Relaxed structures from a DFT study of one Cs atom on free-standing graphene with a trivacancy

They can include metastable forms and reference structures, such as a clean host or a free molecule. Learned potentials proposed many of the starting structures, and made any amorphous part.

A slab (C69Cs, net moment 1 μB), relaxed in r2SCAN+rVV10:
70
Lattice="14.7285 0 0 -7.3642 12.7552 0 0 0 14" pbc="T T F"
C -0.002 1.616 5.712
C -1.232 2.193 5.738
C 1.229 2.192 5.737
C 4.905 0.111 5.819
C 7.363 0.123 5.826
C 9.821 0.112 5.82
C 2.4 1.37 5.77
C 12.326 1.37 5.771
C 4.902 1.522 5.808
C 7.363 1.547 5.817
C 9.824 1.522 5.809
C 3.643 2.166 5.789
C 11.082 2.166 5.79
C 6.133 2.256 5.809
C 8.594 2.256 5.809
C -1.24 3.638 5.758
C 1.237 3.638 5.758
C 3.67 3.625 5.783
C 11.056 3.625 5.784
C 6.138 3.682 5.797
C 8.588 3.682 5.797
C -0.001 4.335 5.761
C -2.462 4.359 5.775
C 2.459 4.359 5.774
C 4.901 4.379 5.789
C 7.363 4.412 5.794
C 9.824 4.38 5.789
C -2.469 5.787 5.784
C -0.001 5.764 5.779
C 2.466 5.787 5.783
C 4.921 5.829 5.786
C 9.804 5.829 5.787
C 7.363 5.858 5.785
C -3.695 6.526 5.789
C -1.229 6.478 5.789
C 1.226 6.478 5.788
C 3.692 6.526 5.788
C 6.15 6.591 5.784
C 8.575 6.591 5.784
C -1.226 7.897 5.805
C 1.223 7.897 5.804
C -3.698 7.957 5.798
C 3.695 7.957 5.796
C 6.164 8.062 5.782
C 8.561 8.062 5.782
C -2.448 8.615 5.809
C -0.002 8.606 5.813
C 2.445 8.616 5.808
C -4.921 8.722 5.794
C 4.918 8.722 5.792
C 7.363 8.878 5.777
C -2.429 10.026 5.82
C -0.002 10.03 5.825
C 2.425 10.027 5.819
C -4.9 10.151 5.8
C 4.897 10.151 5.799
C 7.363 10.511 5.764
C -3.624 10.735 5.815
C -1.213 10.744 5.827
C 1.21 10.744 5.827
C 3.621 10.735 5.814
C -5.979 11.11 5.783
C 5.976 11.111 5.783
C -3.677 12.132 5.814
C 3.674 12.132 5.814
C -1.225 12.162 5.828
C 1.222 12.161 5.828
C -4.99 12.648 5.787
C 4.988 12.648 5.788
Cs 7.359 12.668 8.288

A slab (C69Cs, net moment 1 μB), relaxed in r2SCAN+rVV10:
70
Lattice="14.7285 0 0 -7.3642 12.7552 0 0 0 14" pbc="T T F"
C -0.001 1.748 6.17
C -1.221 2.361 6.351
C 1.219 2.361 6.356
C 2.444 1.594 6.544
C 12.282 1.594 6.538
C -1.233 3.766 6.479
C 1.231 3.766 6.485
C -0.001 4.467 6.527
C 3.679 2.294 6.616
C 11.047 2.294 6.607
C 3.679 3.708 6.642
C 11.046 3.709 6.63
C -2.464 4.443 6.618
C 2.461 4.443 6.629
C 4.889 1.562 6.724
C 9.837 1.562 6.718
C 6.131 2.261 6.736
C 8.595 2.261 6.732
C 9.82 4.39 6.748
C -0.001 5.872 6.704
C 7.363 0.145 6.848
C 2.437 0.236 6.77
C 4.871 0.15 6.844
C 9.855 0.15 6.841
C 12.289 0.236 6.767
C 7.363 1.557 6.769
C 6.132 3.672 6.758
C 8.593 3.672 6.752
C 4.905 4.39 6.759
C 7.363 4.369 6.822
C -2.46 5.845 6.768
C 2.457 5.844 6.781
C -1.233 6.563 6.803
C 1.23 6.563 6.811
C 4.902 5.793 6.911
C 9.824 5.793 6.901
C -3.688 6.524 6.92
C 3.684 6.523 6.934
C -1.237 7.974 6.94
C 1.234 7.974 6.946
C -3.76 12.213 6.945
C -1.247 12.203 6.901
C 1.245 12.203 6.901
C 3.758 12.212 6.944
C 7.363 5.769 6.994
C -2.473 8.666 7.048
C -0.002 8.677 6.964
C -0.001 10.094 6.985
C -1.247 10.793 6.982
C 1.244 10.793 6.984
Cs 7.364 12.402 7.017
C 6.129 6.463 7.078
C 8.597 6.463 7.075
C -3.69 7.93 7.085
C 3.686 7.93 7.096
C 2.47 8.666 7.057
C -2.496 10.092 7.072
C 2.493 10.092 7.077
C -3.738 10.786 7.158
C 3.735 10.787 7.162
C 6.123 7.844 7.338
C 8.603 7.844 7.334
C -4.914 8.595 7.299
C 4.911 8.594 7.307
C -4.944 10.023 7.417
C 4.941 10.024 7.422
C 7.363 8.47 7.553
C 7.363 9.837 7.83
C 6.168 10.562 7.786
C 8.559 10.562 7.786
